Relaxed structures from a DFT study of Mo on Te's site in free-standing monolayer 2H-MoTe2

They can include metastable forms and reference structures, such as a clean host or a free molecule. Learned potentials proposed many of the starting structures, and made any amorphous part.

A slab (Mo37Te71, charge -2, net moment 2 μB), relaxed in HSE06:
108
Lattice="21.0747 0 0 -10.5374 18.2512 0 0 0 20" pbc="T T F"
Te -1.788 5.27 8.073
Te -8.623 17.11 8.073
Te -0.102 1.968 8.306
Te 3.457 2.002 8.275
Te 7.004 2.023 8.315
Te 10.524 2.03 8.346
Te 14.047 2.03 8.33
Te 17.533 2.016 8.264
Te 1.706 5.035 8.276
Te 5.214 5.038 8.347
Te 8.747 5.057 8.335
Te 12.273 5.061 8.322
Te 15.806 5.077 8.306
Te 3.498 8.095 8.315
Te 6.997 8.088 8.336
Te 10.511 8.097 8.329
Te 14.036 8.115 8.295
Te -3.526 8.197 8.254
Te 0.011 8.165 8.292
Te 5.264 11.141 8.346
Te 8.763 11.14 8.322
Te 12.29 11.14 8.295
Te -5.25 11.164 8.29
Te -1.732 11.193 8.284
Te 1.772 11.173 8.314
Te -6.957 14.141 8.253
Te -3.466 14.197 8.284
Te 0.028 14.211 8.325
Te 3.523 14.198 8.337
Te 7.024 14.192 8.33
Te 10.544 14.192 8.306
Te -5.217 17.22 8.292
Te -1.731 17.241 8.314
Te 1.764 17.245 8.337
Te 5.244 17.223 8.309
Te 8.755 17.218 8.264
Mo -1.844 3.348 9.916
Mo -10.317 18.021 9.915
Mo 1.66 2.986 10.043
Mo -0.071 6.104 10.024
Mo -3.49 6.181 10.023
Mo -8.685 15.181 10.023
Mo -7.043 18.18 10.024
Mo 14.052 -0.001 10.123
Mo 5.216 2.98 10.094
Mo 8.746 3.035 10.121
Mo 12.293 3.044 10.118
Mo 15.822 3.044 10.082
Mo 3.432 6.069 10.094
Mo 6.991 6.064 10.122
Mo 10.516 6.068 10.114
Mo 14.036 6.098 10.083
Mo -5.274 9.145 10.072
Mo 1.768 9.15 10.095
Mo 5.245 9.099 10.121
Mo 8.757 9.115 10.114
Mo 12.288 9.123 10.089
Mo -1.769 9.177 10.063
Mo 10.542 12.148 10.083
Mo -7.01 12.154 10.072
Mo -3.486 12.183 10.079
Mo 0.011 12.177 10.1
Mo 3.507 12.173 10.121
Mo 7.027 12.165 10.118
Mo -5.231 15.172 10.063
Mo -1.742 15.214 10.1
Mo 1.771 15.218 10.122
Mo 5.269 15.212 10.123
Mo 8.791 15.222 10.082
Mo -3.485 18.249 10.095
Mo 0.002 18.244 10.121
Mo 6.963 18.216 10.099
Mo -0.584 1.69 11.189
Te 3.363 1.955 11.84
Te 1.618 4.977 11.84
Te 15.847 5.107 11.823
Te -0.018 8.114 11.83
Te 10.59 14.212 11.822
Te -5.276 17.221 11.829
Te 6.973 2.009 11.896
Te 10.526 2.031 11.897
Te 14.083 2.047 11.892
Te 17.676 2.07 11.852
Te 5.186 5.022 11.869
Te -1.772 5.147 11.862
Te 8.751 5.059 11.906
Te 12.299 5.078 11.891
Te -3.512 8.15 11.854
Te 3.471 8.076 11.896
Te 7.001 8.091 11.906
Te 10.531 8.108 11.884
Te 14.054 8.119 11.868
Te 5.266 11.142 11.897
Te -5.255 11.161 11.86
Te -1.751 11.167 11.877
Te 1.752 11.155 11.899
Te 8.791 11.155 11.891
Te 12.302 11.153 11.868
Te -6.991 14.177 11.855
Te -3.498 14.194 11.877
Te 0.007 14.199 11.891
Te 3.523 14.196 11.911
Te 7.058 14.215 11.892
Te -8.722 17.185 11.862
Te -1.757 17.233 11.899
Te 1.762 17.246 11.911
Te 5.266 17.236 11.927
Te 8.873 17.314 11.852

A slab (Mo37Te71, charge -2), relaxed in HSE06:
108
Lattice="21.0747 0 0 -10.5374 18.2512 0 0 0 20" pbc="T T F"
Te -1.79 5.275 8.048
Te -8.62 17.106 8.05
Te -3.528 8.187 8.249
Te -6.967 14.144 8.25
Te -0.089 1.977 8.279
Te 3.457 1.994 8.271
Te 7.004 2.023 8.304
Te 10.527 2.029 8.325
Te 14.061 2.028 8.326
Te 17.564 2.014 8.285
Te 1.699 5.039 8.271
Te 5.21 5.036 8.329
Te 8.745 5.056 8.323
Te 12.273 5.058 8.311
Te 15.801 5.075 8.273
Te 3.498 8.096 8.303
Te 6.995 8.087 8.323
Te 10.508 8.095 8.308
Te 14.033 8.113 8.281
Te 0.011 8.174 8.264
Te 5.265 11.144 8.325
Te 8.761 11.142 8.311
Te 12.286 11.138 8.281
Te -5.253 11.163 8.265
Te -1.735 11.193 8.268
Te 1.772 11.175 8.299
Te -3.468 14.194 8.269
Te 0.027 14.211 8.304
Te 3.523 14.197 8.326
Te 7.031 14.205 8.327
Te 10.539 14.189 8.274
Te -5.209 17.215 8.265
Te -1.73 17.24 8.299
Te 1.762 17.246 8.327
Te 5.226 17.213 8.266
Te 8.77 17.247 8.286
Mo -1.787 3.376 9.91
Mo -10.264 18.058 9.911
Mo 1.647 2.978 10.031
Mo -0.086 6.129 10.007
Mo -3.51 6.154 10.008
Mo -1.761 9.176 10.046
Mo -8.719 15.177 10.009
Mo -5.227 15.18 10.046
Mo -7.028 18.154 10.008
Mo 10.537 -0.001 10.106
Mo 5.217 2.984 10.08
Mo 8.753 3.031 10.106
Mo 12.29 3.038 10.104
Mo 15.831 3.073 10.071
Mo 3.436 6.068 10.08
Mo 6.985 6.061 10.107
Mo 10.515 6.072 10.098
Mo 14.045 6.092 10.068
Mo 5.245 9.107 10.105
Mo 8.76 9.112 10.098
Mo 12.279 9.117 10.073
Mo -5.28 9.153 10.055
Mo 1.761 9.15 10.078
Mo -7.007 12.144 10.055
Mo -3.495 12.178 10.062
Mo 0.009 12.182 10.083
Mo 3.512 12.167 10.105
Mo 7.02 12.167 10.104
Mo 10.542 12.159 10.068
Mo -1.739 15.209 10.083
Mo 1.765 15.214 10.107
Mo 5.265 15.227 10.111
Mo 8.821 15.216 10.071
Mo -3.488 18.243 10.079
Mo 3.526 18.239 10.111
Mo 6.901 18.18 10.092
Mo -0.563 1.704 11.171
Te 3.366 1.944 11.82
Te 17.695 2.067 11.819
Te 1.61 4.985 11.819
Te 15.841 5.11 11.829
Te -3.515 8.145 11.826
Te -0.019 8.124 11.822
Te 14.051 8.119 11.849
Te -5.257 11.16 11.849
Te 12.301 11.151 11.849
Te -6.998 14.177 11.826
Te 10.589 14.206 11.829
Te -5.267 17.215 11.823
Te 8.881 17.334 11.819
Te 6.976 2.007 11.878
Te 10.528 2.03 11.888
Te 14.093 2.047 11.87
Te 5.184 5.021 11.859
Te 8.751 5.058 11.888
Te 12.3 5.076 11.871
Te -1.773 5.163 11.861
Te 3.47 8.079 11.878
Te 7 8.091 11.888
Te 10.529 8.107 11.873
Te 5.266 11.144 11.888
Te -1.754 11.167 11.858
Te 1.75 11.156 11.881
Te 8.789 11.156 11.872
Te -3.5 14.19 11.859
Te 0.004 14.198 11.879
Te 3.521 14.193 11.893
Te 7.063 14.224 11.87
Te -8.708 17.176 11.862
Te -1.757 17.23 11.881
Te 1.758 17.246 11.893
Te 5.243 17.222 11.952

A slab (Mo37Te71, charge +2), relaxed in HSE06:
108
Lattice="21.0747 0 0 -10.5374 18.2512 0 0 0 20" pbc="T T F"
Te 3.566 2.012 8.141
Te 17.505 2.011 8.133
Te -1.774 5.129 8.136
Te 1.77 5.124 8.14
Te -8.739 17.193 8.137
Te 8.739 17.196 8.135
Te -0.004 2.026 8.333
Te 7.046 2.029 8.252
Te 10.536 2.028 8.291
Te 14.025 2.03 8.251
Te 5.271 5.071 8.283
Te 8.786 5.072 8.26
Te 12.285 5.073 8.26
Te 15.8 5.072 8.286
Te -3.529 8.131 8.253
Te -0.003 8.116 8.301
Te 3.525 8.13 8.252
Te 7.03 8.115 8.26
Te 10.536 8.111 8.286
Te 14.042 8.116 8.263
Te 8.78 11.145 8.261
Te 12.293 11.146 8.263
Te -5.271 11.153 8.294
Te -1.76 11.158 8.27
Te 1.755 11.158 8.268
Te 5.268 11.153 8.291
Te -7.016 14.172 8.254
Te -3.511 14.19 8.27
Te -0.002 14.194 8.3
Te 3.507 14.191 8.267
Te 7.015 14.174 8.252
Te 10.536 14.19 8.287
Te -5.267 17.233 8.301
Te -1.753 17.235 8.268
Te 1.749 17.235 8.267
Te 5.265 17.235 8.302
Mo 1.907 3.13 9.946
Mo 19.154 3.135 9.937
Mo 10.537 18.064 9.939
Mo 3.425 0.049 10.012
Mo 17.652 0.052 10.011
Mo 5.251 2.997 10.031
Mo 15.823 2.993 10.031
Mo -0.001 5.983 10.011
Mo -3.466 6.094 10.032
Mo 3.465 6.092 10.031
Mo -8.749 15.245 10.034
Mo 8.747 15.249 10.032
Mo 7.042 0.024 10.058
Mo 14.028 0.026 10.057
Mo 8.764 3.056 10.062
Mo 12.309 3.057 10.062
Mo 7.042 6.094 10.054
Mo 10.536 6.069 10.062
Mo 14.028 6.094 10.055
Mo -1.79 9.128 10.06
Mo 1.786 9.128 10.058
Mo 5.272 9.104 10.062
Mo 8.768 9.132 10.063
Mo 12.304 9.132 10.064
Mo 15.8 9.103 10.066
Mo -0.002 12.143 10.071
Mo 10.535 12.144 10.056
Mo -3.501 12.174 10.071
Mo 3.498 12.174 10.068
Mo 7.046 12.174 10.063
Mo 14.027 12.173 10.066
Mo -5.283 15.179 10.06
Mo -1.778 15.22 10.071
Mo 1.776 15.221 10.069
Mo 5.28 15.178 10.057
Mo -0.001 18.236 10.068
Mo -0.011 2.023 11.067
Te 3.47 2.025 11.842
Te 10.536 2.034 11.839
Te 17.604 2.025 11.842
Te -1.735 5.034 11.84
Te 1.732 5.035 11.841
Te 5.256 5.063 11.798
Te 15.816 5.062 11.795
Te -0.002 8.069 11.792
Te 10.535 8.11 11.842
Te -5.275 11.149 11.843
Te 5.273 11.15 11.839
Te -0.001 14.195 11.842
Te 10.535 14.208 11.797
Te -8.801 17.274 11.842
Te -5.306 17.257 11.793
Te 5.304 17.258 11.788
Te 8.8 17.276 11.843
Te 7.012 2.037 11.854
Te 14.06 2.036 11.854
Te 8.778 5.074 11.86
Te 12.293 5.074 11.861
Te -3.516 8.097 11.857
Te 3.514 8.096 11.854
Te 7.027 8.107 11.86
Te 14.044 8.106 11.863
Te -1.759 11.144 11.866
Te 1.757 11.144 11.864
Te 8.784 11.151 11.862
Te 12.286 11.151 11.863
Te -7.04 14.2 11.858
Te -3.522 14.198 11.867
Te 3.519 14.197 11.864
Te 7.037 14.2 11.855
Te -1.764 17.243 11.864
Te 1.761 17.243 11.864

A slab (Mo37Te71, charge +1, net moment 1 μB), relaxed in HSE06:
108
Lattice="21.0747 0 0 -10.5374 18.2512 0 0 0 20" pbc="T T F"
Te 3.555 2.013 8.145
Te 17.52 2.013 8.146
Te -1.764 5.112 8.148
Te 1.765 5.116 8.144
Te -8.747 17.207 8.144
Te 8.746 17.207 8.145
Te 0.001 2.027 8.256
Te 7.041 2.03 8.253
Te 10.537 2.028 8.288
Te 14.034 2.03 8.254
Te 5.267 5.068 8.279
Te 8.785 5.072 8.264
Te 12.29 5.072 8.264
Te 15.808 5.068 8.28
Te -3.522 8.124 8.253
Te 0 8.117 8.286
Te 3.522 8.125 8.253
Te 7.029 8.114 8.264
Te 10.538 8.111 8.285
Te 14.046 8.113 8.265
Te 8.781 11.149 8.264
Te 12.294 11.149 8.264
Te -5.269 11.152 8.288
Te -1.757 11.158 8.266
Te 1.757 11.158 8.266
Te 5.269 11.153 8.287
Te -7.019 14.18 8.253
Te -3.509 14.192 8.266
Te 0 14.195 8.291
Te 3.508 14.192 8.266
Te 7.018 14.18 8.253
Te 10.537 14.197 8.279
Te -5.264 17.234 8.286
Te -1.752 17.236 8.266
Te 1.751 17.236 8.266
Te 5.263 17.234 8.286
Mo 1.865 3.106 9.939
Mo 19.213 3.101 9.943
Mo 10.538 18.125 9.939
Mo 3.442 0.039 10.003
Mo 17.63 0.04 10.004
Mo 5.248 3.001 10.028
Mo 15.826 3.001 10.029
Mo 0.001 6.004 10.004
Mo -3.467 6.086 10.029
Mo 3.467 6.087 10.028
Mo -8.756 15.247 10.028
Mo 8.755 15.246 10.028
Mo 7.039 0.019 10.052
Mo 14.035 0.019 10.053
Mo 8.766 3.052 10.061
Mo 12.308 3.052 10.061
Mo 7.037 6.09 10.054
Mo 10.537 6.072 10.062
Mo 14.038 6.09 10.054
Mo -1.78 9.128 10.053
Mo 1.78 9.129 10.052
Mo 5.271 9.108 10.06
Mo 8.771 9.131 10.062
Mo 12.304 9.131 10.062
Mo 15.805 9.107 10.061
Mo 0 12.149 10.065
Mo -3.502 12.174 10.064
Mo 3.501 12.174 10.064
Mo 7.041 12.175 10.06
Mo 10.538 12.153 10.054
Mo 14.033 12.174 10.061
Mo -5.278 15.187 10.052
Mo -1.772 15.218 10.065
Mo 1.771 15.218 10.065
Mo 5.278 15.187 10.052
Mo 0 18.238 10.064
Mo 0.005 2.024 11.226
Te 3.456 2.023 11.83
Te 7.006 2.034 11.846
Te 10.537 2.032 11.838
Te 14.068 2.034 11.846
Te 17.617 2.022 11.831
Te -1.723 5.024 11.83
Te 1.725 5.025 11.83
Te 5.249 5.059 11.799
Te 15.825 5.058 11.801
Te -3.508 8.092 11.847
Te 0 8.07 11.791
Te 3.509 8.093 11.846
Te 10.537 8.111 11.842
Te -5.272 11.151 11.838
Te 5.272 11.151 11.838
Te -7.04 14.208 11.846
Te 0 14.195 11.839
Te 7.039 14.208 11.846
Te 10.537 14.218 11.799
Te -8.805 17.287 11.831
Te -5.305 17.258 11.791
Te 5.304 17.257 11.791
Te 8.804 17.287 11.829
Te 8.776 5.072 11.855
Te 12.298 5.072 11.856
Te 7.025 8.107 11.855
Te 14.05 8.106 11.855
Te -1.757 11.144 11.856
Te 1.757 11.145 11.856
Te 8.785 11.156 11.855
Te 12.289 11.156 11.856
Te -3.521 14.199 11.856
Te 3.52 14.199 11.856
Te -1.764 17.242 11.856
Te 1.763 17.242 11.856

A slab (Mo37Te71, charge +1, net moment 1 μB), relaxed in HSE06:
108
Lattice="21.0747 0 0 -10.5374 18.2512 0 0 0 20" pbc="T T F"
Te 17.519 2.013 8.144
Te -1.767 5.118 8.144
Te -8.745 17.204 8.143
Te 8.745 17.206 8.142
Te 3.55 2.015 8.151
Te 1.763 5.109 8.151
Te -0.007 2.023 8.253
Te 7.038 2.03 8.256
Te 10.536 2.028 8.289
Te 14.033 2.03 8.255
Te 5.265 5.068 8.278
Te 8.782 5.071 8.266
Te 12.287 5.07 8.265
Te 15.805 5.067 8.279
Te -3.524 8.126 8.251
Te -0.001 8.119 8.283
Te 3.521 8.122 8.255
Te 7.026 8.112 8.266
Te 10.534 8.11 8.285
Te 14.044 8.113 8.264
Te 8.778 11.147 8.265
Te 12.291 11.148 8.264
Te -5.27 11.153 8.285
Te -1.758 11.159 8.266
Te 1.757 11.158 8.267
Te 5.268 11.152 8.289
Te -7.018 14.178 8.251
Te -3.509 14.192 8.266
Te 0 14.196 8.291
Te 3.508 14.192 8.268
Te 7.017 14.179 8.255
Te 10.535 14.196 8.278
Te -5.264 17.234 8.283
Te -1.752 17.236 8.268
Te 1.751 17.236 8.268
Te 5.264 17.235 8.29
Mo 1.849 3.095 9.947
Mo 19.207 3.106 9.938
Mo 10.536 18.12 9.937
Mo 3.446 0.037 10.003
Mo 17.635 0.041 10.005
Mo 5.246 3.005 10.03
Mo 15.827 3 10.03
Mo -0.001 6.009 10.003
Mo -3.471 6.089 10.027
Mo 3.469 6.083 10.03
Mo -8.756 15.243 10.026
Mo 8.754 15.248 10.029
Mo 7.036 0.017 10.053
Mo 14.034 0.019 10.055
Mo 8.765 3.051 10.062
Mo 12.307 3.052 10.062
Mo 7.033 6.089 10.056
Mo 10.535 6.071 10.063
Mo 14.036 6.089 10.053
Mo -1.78 9.129 10.051
Mo 1.777 9.127 10.053
Mo 5.269 9.107 10.062
Mo 8.769 9.13 10.063
Mo 12.301 9.13 10.062
Mo 15.803 9.109 10.059
Mo -3.503 12.173 10.063
Mo -0.001 12.15 10.065
Mo 3.501 12.173 10.065
Mo 7.04 12.173 10.062
Mo 10.535 12.153 10.053
Mo 14.033 12.173 10.059
Mo -5.279 15.187 10.051
Mo -1.772 15.218 10.065
Mo 1.771 15.218 10.066
Mo 5.277 15.186 10.054
Mo -0.001 18.239 10.066
Mo -0.019 2.014 11.229
Te 3.452 2.021 11.831
Te 7.003 2.033 11.847
Te 10.536 2.031 11.84
Te 14.068 2.035 11.848
Te 17.619 2.023 11.833
Te -1.728 5.029 11.826
Te 1.72 5.022 11.83
Te 5.248 5.058 11.805
Te 15.824 5.059 11.8
Te -3.511 8.094 11.844
Te -0.003 8.071 11.793
Te 3.506 8.09 11.847
Te 10.536 8.111 11.843
Te -5.273 11.151 11.837
Te 5.271 11.15 11.84
Te -7.04 14.206 11.844
Te -0.001 14.195 11.84
Te 7.039 14.207 11.847
Te 10.537 14.217 11.799
Te -8.803 17.282 11.826
Te -5.306 17.256 11.793
Te 5.305 17.258 11.792
Te 8.805 17.287 11.833
Te 8.775 5.071 11.857
Te 12.297 5.072 11.856
Te 7.023 8.106 11.856
Te 14.049 8.106 11.854
Te -1.759 11.144 11.855
Te 1.755 11.144 11.856
Te 8.784 11.155 11.856
Te 12.288 11.156 11.853
Te -3.522 14.198 11.855
Te 3.519 14.198 11.858
Te -1.765 17.242 11.856
Te 1.762 17.242 11.858

A slab (Mo37Te71, net moment 2 μB), relaxed in HSE06:
108
Lattice="21.0747 0 0 -10.5374 18.2512 0 0 0 20" pbc="T T F"
Te 17.502 2.02 8.111
Te -1.759 5.172 8.122
Te -8.692 17.182 8.124
Te 8.746 17.192 8.115
Te 3.506 2.037 8.206
Te 1.761 5.059 8.206
Te -3.515 8.159 8.242
Te -6.985 14.169 8.242
Te -0.06 1.994 8.325
Te 7.024 2.035 8.282
Te 10.534 2.031 8.33
Te 14.024 2.024 8.258
Te 5.259 5.064 8.323
Te 8.777 5.072 8.293
Te 12.287 5.072 8.279
Te 15.822 5.059 8.329
Te 0.012 8.119 8.318
Te 3.519 8.107 8.284
Te 7.024 8.108 8.293
Te 10.535 8.111 8.322
Te 14.049 8.115 8.273
Te 5.271 11.149 8.332
Te 8.78 11.149 8.281
Te -5.259 11.159 8.31
Te -1.742 11.17 8.274
Te 1.766 11.158 8.285
Te 12.296 11.153 8.274
Te -3.49 14.198 8.273
Te 0.011 14.201 8.321
Te 3.511 14.193 8.282
Te 7.011 14.177 8.26
Te 10.536 14.216 8.33
Te -5.255 17.243 8.316
Te -1.747 17.242 8.284
Te 1.753 17.236 8.281
Te 5.283 17.246 8.342
Mo 19.113 3.17 9.899
Mo 10.552 18.014 9.902
Mo 3.442 0.041 10.023
Mo 17.696 0.081 10.012
Mo 15.827 2.935 10.04
Mo 1.788 3.06 10.023
Mo 0.001 5.998 10.024
Mo -3.429 6.147 10.026
Mo -8.684 15.248 10.027
Mo 8.701 15.283 10.043
Mo 7.057 0.024 10.077
Mo 14.01 0.037 10.073
Mo 5.238 2.997 10.067
Mo 8.751 3.059 10.09
Mo 12.328 3.061 10.083
Mo 3.458 6.079 10.068
Mo 7.039 6.093 10.089
Mo 10.538 6.059 10.088
Mo 14.022 6.101 10.067
Mo 1.793 9.14 10.079
Mo 5.268 9.091 10.092
Mo 8.76 9.139 10.089
Mo 12.321 9.142 10.078
Mo 15.813 9.101 10.069
Mo -1.789 9.152 10.063
Mo 0.009 12.145 10.084
Mo 10.539 12.136 10.069
Mo -3.478 12.187 10.076
Mo 3.491 12.185 10.09
Mo 7.059 12.188 10.086
Mo 14.033 12.185 10.07
Mo -5.261 15.167 10.062
Mo -1.77 15.227 10.083
Mo 1.789 15.228 10.087
Mo 5.281 15.158 10.074
Mo 0.005 18.223 10.088
Mo -0.25 1.878 11.283
Te 10.541 2.033 11.847
Te -1.738 5.045 11.831
Te 5.242 5.054 11.834
Te 15.85 5.053 11.764
Te -0.003 8.074 11.795
Te 10.544 8.116 11.85
Te -5.263 11.156 11.834
Te 5.275 11.154 11.849
Te 0.008 14.199 11.849
Te 10.546 14.243 11.767
Te -8.788 17.264 11.831
Te -5.299 17.253 11.795
Te 5.333 17.276 11.77
Te 3.429 2.017 11.866
Te 6.999 2.03 11.879
Te 14.071 2.031 11.88
Te 17.649 2.04 11.865
Te 1.706 5.001 11.867
Te 8.777 5.071 11.888
Te 12.307 5.075 11.881
Te -3.503 8.114 11.868
Te 3.502 8.086 11.88
Te 7.025 8.107 11.889
Te 14.06 8.109 11.871
Te 1.759 11.148 11.885
Te -1.75 11.153 11.876
Te 8.793 11.163 11.883
Te 12.297 11.163 11.872
Te -7.016 14.201 11.867
Te -3.509 14.201 11.875
Te 3.524 14.204 11.887
Te 7.039 14.214 11.882
Te -1.759 17.242 11.883
Te 1.769 17.243 11.886
Te 8.835 17.312 11.866

A slab (Mo37Te71, charge +2), relaxed in rev-vdW-DF2:
108
Lattice="21.2289 0 0 -10.6145 18.3848 0 0 0 20" pbc="T T F"
Te 3.596 2.025 8.113
Te 17.63 2.024 8.109
Te -1.784 5.169 8.11
Te 1.783 5.167 8.113
Te -8.799 17.319 8.109
Te 8.798 17.32 8.108
Te 7.1 2.047 8.234
Te 14.127 2.047 8.233
Te 8.851 5.109 8.246
Te 12.375 5.109 8.245
Te -3.556 8.191 8.232
Te 3.554 8.19 8.234
Te 7.081 8.174 8.246
Te 14.145 8.175 8.245
Te 8.843 11.226 8.245
Te 12.383 11.226 8.245
Te -7.068 14.274 8.232
Te 7.067 14.275 8.233
Te -0.002 2.041 8.306
Te 10.613 2.044 8.273
Te 5.312 5.109 8.262
Te 15.915 5.11 8.261
Te -0.001 8.178 8.279
Te 10.613 8.17 8.268
Te -5.309 11.234 8.272
Te -1.772 11.24 8.253
Te 1.77 11.239 8.253
Te 5.307 11.234 8.273
Te -3.536 14.295 8.253
Te -0.001 14.299 8.282
Te 3.534 14.295 8.253
Te 10.613 14.292 8.261
Te -5.302 17.359 8.28
Te -1.765 17.362 8.253
Te 1.763 17.362 8.253
Te 5.301 17.36 8.281
Mo 1.93 3.158 9.935
Mo 19.292 3.159 9.931
Mo 10.613 18.19 9.929
Mo 3.45 0.05 10.01
Mo 17.779 0.051 10.01
Mo 5.287 3.019 10.033
Mo 15.941 3.018 10.031
Mo 0 6.029 10.01
Mo -3.491 6.135 10.031
Mo 3.49 6.134 10.033
Mo -8.816 15.359 10.031
Mo 8.814 15.361 10.031
Mo 7.091 0.026 10.063
Mo 14.136 0.027 10.063
Mo 8.83 3.077 10.07
Mo 12.396 3.078 10.069
Mo 7.093 6.137 10.061
Mo 10.613 6.116 10.07
Mo 14.134 6.137 10.059
Mo -1.802 9.192 10.062
Mo 1.799 9.192 10.063
Mo 5.312 9.173 10.07
Mo 8.835 9.197 10.07
Mo 12.392 9.197 10.069
Mo 15.915 9.173 10.069
Mo -0.001 12.234 10.076
Mo 10.613 12.235 10.059
Mo -3.531 12.261 10.075
Mo 3.528 12.261 10.075
Mo 7.094 12.261 10.07
Mo 14.133 12.26 10.069
Mo -5.324 15.293 10.062
Mo -1.789 15.331 10.076
Mo 1.787 15.331 10.077
Mo 5.322 15.293 10.063
Mo -0.001 18.374 10.075
Mo -0.005 2.038 11.067
Te 5.292 5.098 11.824
Te 15.936 5.098 11.821
Te -0.001 8.126 11.818
Te 10.614 14.316 11.821
Te -5.348 17.385 11.818
Te 5.346 17.386 11.817
Te 3.485 2.041 11.863
Te 10.614 2.049 11.872
Te 17.742 2.042 11.862
Te 7.06 2.053 11.881
Te 14.168 2.054 11.881
Te -1.744 5.063 11.86
Te 1.742 5.062 11.862
Te 8.842 5.111 11.89
Te 12.385 5.111 11.889
Te -3.542 8.152 11.88
Te 3.539 8.152 11.881
Te 7.079 8.166 11.89
Te 10.613 8.17 11.874
Te 14.149 8.166 11.888
Te -5.315 11.231 11.871
Te -1.773 11.224 11.891
Te 1.77 11.224 11.891
Te 5.312 11.231 11.872
Te 8.85 11.234 11.889
Te 12.377 11.234 11.889
Te -7.095 14.306 11.88
Te -3.55 14.302 11.891
Te -0.001 14.299 11.872
Te 3.548 14.302 11.892
Te 7.093 14.306 11.881
Te -8.871 17.407 11.861
Te -1.779 17.37 11.891
Te 1.777 17.371 11.891
Te 8.87 17.408 11.863

A slab (Mo37Te71, charge +1, net moment 1 μB), relaxed in rev-vdW-DF2:
108
Lattice="21.2289 0 0 -10.6145 18.3848 0 0 0 20" pbc="T T F"
Te 3.576 2.028 8.127
Te 17.649 2.028 8.122
Te 1.776 5.148 8.128
Te -1.776 5.152 8.123
Te -8.809 17.333 8.121
Te 8.81 17.334 8.121
Te -0.002 2.04 8.19
Te 7.09 2.047 8.235
Te 14.137 2.046 8.234
Te 5.308 5.107 8.25
Te 8.849 5.108 8.246
Te 12.379 5.108 8.245
Te 15.92 5.107 8.248
Te -3.549 8.183 8.233
Te 3.548 8.181 8.235
Te 7.079 8.173 8.246
Te 14.149 8.173 8.245
Te -1.77 11.239 8.248
Te 1.771 11.239 8.248
Te 8.844 11.229 8.245
Te 12.384 11.23 8.244
Te -7.071 14.284 8.232
Te -3.535 14.296 8.247
Te 3.535 14.296 8.248
Te 7.071 14.283 8.233
Te 10.614 14.297 8.247
Te -1.765 17.363 8.249
Te 1.765 17.363 8.248
Te 10.614 2.043 8.264
Te 0 8.18 8.257
Te 10.614 8.17 8.261
Te -5.307 11.235 8.262
Te 5.307 11.234 8.263
Te 0 14.299 8.268
Te -5.3 17.359 8.258
Te 5.3 17.359 8.258
Mo 1.85 3.111 9.941
Mo 19.37 3.116 9.935
Mo 10.615 18.278 9.932
Mo 3.474 0.036 10.001
Mo 17.757 0.038 10
Mo 5.282 3.033 10.028
Mo 15.946 3.032 10.026
Mo -3.5 6.124 10.025
Mo -0.001 6.056 10.001
Mo 3.499 6.122 10.028
Mo -8.829 15.356 10.024
Mo 8.829 15.357 10.025
Mo 7.085 0.018 10.055
Mo 14.144 0.018 10.054
Mo 8.834 3.072 10.064
Mo 12.395 3.073 10.063
Mo 7.083 6.132 10.057
Mo 10.614 6.12 10.065
Mo 14.144 6.132 10.054
Mo -1.789 9.191 10.053
Mo 1.788 9.191 10.054
Mo 5.308 9.178 10.063
Mo 8.839 9.196 10.065
Mo 12.39 9.196 10.064
Mo 15.92 9.179 10.062
Mo 0 12.242 10.067
Mo 10.614 12.247 10.054
Mo -3.532 12.26 10.066
Mo 3.532 12.26 10.067
Mo 7.089 12.262 10.062
Mo 14.14 12.261 10.061
Mo -5.318 15.304 10.053
Mo -1.782 15.328 10.067
Mo 1.782 15.328 10.067
Mo 5.319 15.304 10.053
Mo 0 18.377 10.067
Mo -0.009 2.034 11.232
Te 3.471 2.039 11.847
Te 17.757 2.041 11.846
Te -1.736 5.052 11.845
Te 1.733 5.051 11.847
Te 5.287 5.095 11.831
Te 15.941 5.096 11.828
Te -0.001 8.128 11.82
Te 10.614 14.321 11.826
Te -8.876 17.419 11.845
Te -5.346 17.384 11.82
Te 5.346 17.386 11.818
Te 8.877 17.421 11.845
Te 10.615 2.047 11.867
Te 7.052 2.051 11.868
Te 14.177 2.052 11.867
Te 8.84 5.109 11.879
Te 12.389 5.109 11.878
Te -3.534 8.146 11.866
Te 3.534 8.146 11.868
Te 7.075 8.166 11.879
Te 10.615 8.171 11.87
Te 14.154 8.166 11.877
Te -5.311 11.233 11.866
Te -1.771 11.224 11.878
Te 1.77 11.224 11.879
Te 5.311 11.233 11.867
Te 8.85 11.238 11.878
Te 12.379 11.238 11.877
Te -7.096 14.314 11.866
Te -3.549 14.304 11.878
Te 0 14.299 11.867
Te 3.549 14.304 11.879
Te 7.096 14.315 11.866
Te -1.778 17.37 11.879
Te 1.779 17.37 11.879
